Relaxed surfaces of MgV2O5 (Cmcm)

Miller indices refer to the conventional cell with roughly a = 3.7 Å, b = 10.2 Å, c = 11.2 Å. A slab's termination, or an adsorbate's site, needn't be the most stable one. Unless it was free, the lattice is the bulk crystal's, which may come from another functional.

A (010) slab with CH3 added as an adsorbate (CH3Mg8O40V16, net moment 1 μB), relaxed in r2SCAN+U with the first 26 atoms held:
68
Lattice="7.3453 0 0 0 11.0194 0 0 0 23.7338" pbc="T T F"
O 3.662 1.145 5.962
O 7.335 1.13 5.968
O 3.662 4.377 5.968
O 7.339 4.366 5.964
Mg 0.001 8.263 7.193
Mg 3.673 8.26 7.189
V 3.659 1.041 7.534
V 7.333 1.036 7.541
V 3.661 4.47 7.54
V 7.334 4.466 7.536
O 1.837 8.261 7.64
O 5.509 8.262 7.639
O 0.001 6.432 8.001
O 3.673 6.434 8.012
O 0.001 10.089 8.014
O 3.673 10.093 7.994
O 1.825 0.836 8.26
O 5.495 0.836 8.257
O 1.823 4.668 8.26
O 5.497 4.668 8.259
O 3.66 2.754 8.519
O 7.332 2.751 8.519
V 1.836 6.532 8.694
V 5.513 6.533 8.693
V 1.842 9.992 8.692
V 5.507 9.993 8.691
Mg 1.823 2.771 9.398
Mg 5.497 2.77 9.397
O 1.82 6.917 10.265
O 5.516 6.92 10.264
O 1.842 9.615 10.272
O 5.495 9.617 10.271
O 1.817 1.415 10.965
O 5.502 1.413 10.967
O 1.819 4.124 10.975
O 5.503 4.124 10.972
Mg 1.861 8.237 11.827
Mg 5.476 8.238 11.828
V 1.806 1.09 12.55
V 5.51 1.083 12.551
V 1.8 4.492 12.555
V 5.511 4.491 12.553
O 3.667 8.314 12.69
O 7.343 8.334 12.71
O 1.828 6.393 12.97
O 5.513 6.393 12.969
O 1.791 10.207 13.027
O 5.54 10.197 13.027
O 3.658 0.937 13.237
O 7.333 0.879 13.233
O 3.658 4.613 13.258
O 7.329 4.631 13.251
O 1.804 2.769 13.527
O 5.512 2.766 13.52
V 7.339 9.981 13.572
V 3.67 6.579 13.689
V 7.343 6.563 13.711
V 3.666 10.007 13.705
Mg 3.66 2.784 14.098
Mg 7.328 2.817 14.439
O 7.34 9.767 15.114
O 3.668 6.741 15.249
O 7.337 6.726 15.269
O 3.662 9.868 15.266
C 7.279 2.728 16.528
H 6.678 1.897 16.913
H 0.918 2.603 16.994
H 6.865 3.643 16.964

A (010) slab with CH3 added as an adsorbate (CH3Mg8O40V16, net moment 1 μB), relaxed in r2SCAN+U with the first 26 atoms held:
68
Lattice="7.3453 0 0 0 11.0194 0 0 0 23.7338" pbc="T T F"
O 3.662 1.145 5.962
O 7.335 1.13 5.968
O 3.662 4.377 5.968
O 7.339 4.366 5.964
Mg 0.001 8.263 7.193
Mg 3.673 8.26 7.189
V 3.659 1.041 7.534
V 7.333 1.036 7.541
V 3.661 4.47 7.54
V 7.334 4.466 7.536
O 1.837 8.261 7.64
O 5.509 8.262 7.639
O 0.001 6.432 8.001
O 3.673 6.434 8.012
O 0.001 10.089 8.014
O 3.673 10.093 7.994
O 1.825 0.836 8.26
O 5.495 0.836 8.257
O 1.823 4.668 8.26
O 5.497 4.668 8.259
O 3.66 2.754 8.519
O 7.332 2.751 8.519
V 1.836 6.532 8.694
V 5.513 6.533 8.693
V 1.842 9.992 8.692
V 5.507 9.993 8.691
Mg 1.822 2.74 9.377
Mg 5.496 2.735 9.39
O 1.827 6.909 10.268
O 5.514 6.909 10.267
O 1.847 9.617 10.264
O 5.491 9.607 10.261
O 1.829 1.424 10.964
O 5.502 1.395 10.977
O 1.782 4.126 11.042
O 5.477 4.099 10.959
Mg 1.841 8.285 11.835
Mg 5.506 8.262 11.853
V 1.807 1.024 12.538
V 5.489 4.433 12.542
V 5.505 1.031 12.559
V 1.764 4.451 12.617
O 0.007 8.229 12.686
O 3.667 8.227 12.7
O 1.838 10.167 12.945
O 1.842 6.277 12.961
O 5.512 6.297 12.994
O 5.506 10.168 12.968
O 7.34 0.905 13.238
O 0.01 4.565 13.181
O 3.617 4.552 13.214
O 3.646 0.923 13.26
O 1.817 2.788 13.507
O 5.502 2.757 13.555
V 0 6.533 13.682
V 3.683 6.521 13.692
V 0.002 9.961 13.678
V 3.668 9.961 13.684
Mg 3.66 2.732 14.112
Mg 7.321 2.672 14.398
O 7.343 6.693 15.241
O 0.002 9.806 15.238
O 3.657 9.809 15.246
O 3.67 6.639 15.257
C 0.076 2.859 16.499
H 7.326 3.911 16.78
H 1.003 2.47 16.927
H 6.605 2.297 16.961

A (010) slab with CH3 added as an adsorbate (CH3Mg8O40V16, net moment 1 μB), relaxed in r2SCAN+U with the first 26 atoms held:
68
Lattice="7.3453 0 0 0 11.0194 0 0 0 23.7338" pbc="T T F"
O 3.662 1.145 5.962
O 7.335 1.13 5.968
O 3.662 4.377 5.968
O 7.339 4.366 5.964
Mg 0.001 8.263 7.193
Mg 3.673 8.26 7.189
V 3.659 1.041 7.534
V 7.333 1.036 7.541
V 3.661 4.47 7.54
V 7.334 4.466 7.536
O 1.837 8.261 7.64
O 5.509 8.262 7.639
O 0.001 6.432 8.001
O 3.673 6.434 8.012
O 0.001 10.089 8.014
O 3.673 10.093 7.994
O 1.825 0.836 8.26
O 5.495 0.836 8.257
O 1.823 4.668 8.26
O 5.497 4.668 8.259
O 3.66 2.754 8.519
O 7.332 2.751 8.519
V 1.836 6.532 8.694
V 5.513 6.533 8.693
V 1.842 9.992 8.692
V 5.507 9.993 8.691
Mg 1.831 2.731 9.381
Mg 5.489 2.731 9.38
O 1.808 6.918 10.27
O 5.528 6.921 10.269
O 1.859 9.632 10.27
O 5.477 9.634 10.269
O 2.152 4.115 10.868
O 5.166 4.115 10.866
O 1.637 1.449 11.038
O 5.681 1.448 11.038
Mg 1.819 8.296 11.852
Mg 5.515 8.299 11.85
V 1.888 4.543 12.403
V 5.421 4.543 12.402
V 1.736 1.106 12.619
V 5.57 1.106 12.619
O 7.327 4.664 12.654
O 7.339 8.248 12.699
O 3.667 8.321 12.715
O 1.843 6.397 13.006
O 5.492 6.396 13.001
O 1.807 10.233 12.999
O 5.527 10.232 12.999
O 3.655 1.015 13.208
O 3.656 4.684 13.258
O 7.327 0.962 13.454
O 1.785 2.898 13.552
O 5.525 2.899 13.552
V 7.337 6.441 13.618
V 3.667 6.622 13.727
V 7.339 9.945 13.726
V 3.667 10.058 13.669
Mg 3.655 2.847 13.977
Mg 7.329 3.248 14.152
O 7.341 5.099 15.082
O 3.664 9.955 15.244
O 3.671 6.74 15.308
O 7.334 9.537 15.258
C 7.319 5.606 16.417
H 7.26 6.7 16.416
H 6.444 5.228 16.953
H 0.883 5.319 16.952

A (010) slab with CH3 added as an adsorbate (CH3Mg8O40V16, net moment 1 μB), relaxed in r2SCAN+U with the first 26 atoms held:
68
Lattice="7.3453 0 0 0 11.0194 0 0 0 23.7338" pbc="T T F"
O 3.662 1.145 5.962
O 7.335 1.13 5.968
O 3.662 4.377 5.968
O 7.339 4.366 5.964
Mg 0.001 8.263 7.193
Mg 3.673 8.26 7.189
V 3.659 1.041 7.534
V 7.333 1.036 7.541
V 3.661 4.47 7.54
V 7.334 4.466 7.536
O 1.837 8.261 7.64
O 5.509 8.262 7.639
O 0.001 6.432 8.001
O 3.673 6.434 8.012
O 0.001 10.089 8.014
O 3.673 10.093 7.994
O 1.825 0.836 8.26
O 5.495 0.836 8.257
O 1.823 4.668 8.26
O 5.497 4.668 8.259
O 3.66 2.754 8.519
O 7.332 2.751 8.519
V 1.836 6.532 8.694
V 5.513 6.533 8.693
V 1.842 9.992 8.692
V 5.507 9.993 8.691
Mg 1.83 2.73 9.386
Mg 5.49 2.73 9.385
O 1.817 6.918 10.27
O 5.52 6.919 10.269
O 1.867 9.636 10.27
O 5.469 9.637 10.269
O 2.15 4.112 10.872
O 5.175 4.111 10.872
O 1.634 1.448 11.047
O 5.689 1.447 11.047
Mg 1.836 8.298 11.843
Mg 5.502 8.299 11.843
V 1.889 4.551 12.404
V 5.427 4.552 12.405
V 1.735 1.109 12.629
V 5.577 1.108 12.629
O 7.331 4.681 12.661
O 3.669 8.327 12.723
O 7.342 8.259 12.654
O 1.846 6.409 13.005
O 5.491 6.408 13.005
O 1.812 10.237 13.004
O 5.528 10.236 13.004
O 3.658 1.021 13.212
O 3.659 4.691 13.255
O 7.33 0.955 13.472
O 1.784 2.908 13.556
O 5.532 2.909 13.557
V 7.339 6.463 13.617
V 3.666 6.627 13.733
V 7.342 9.925 13.716
V 3.67 10.066 13.675
Mg 3.658 2.856 13.974
Mg 7.331 3.268 14.165
O 7.338 5.128 15.087
O 7.337 9.436 15.227
O 3.661 6.743 15.315
O 3.667 9.966 15.251
C 7.343 5.647 16.417
H 7.309 6.742 16.403
H 0.909 5.349 16.941
H 6.469 5.294 16.969
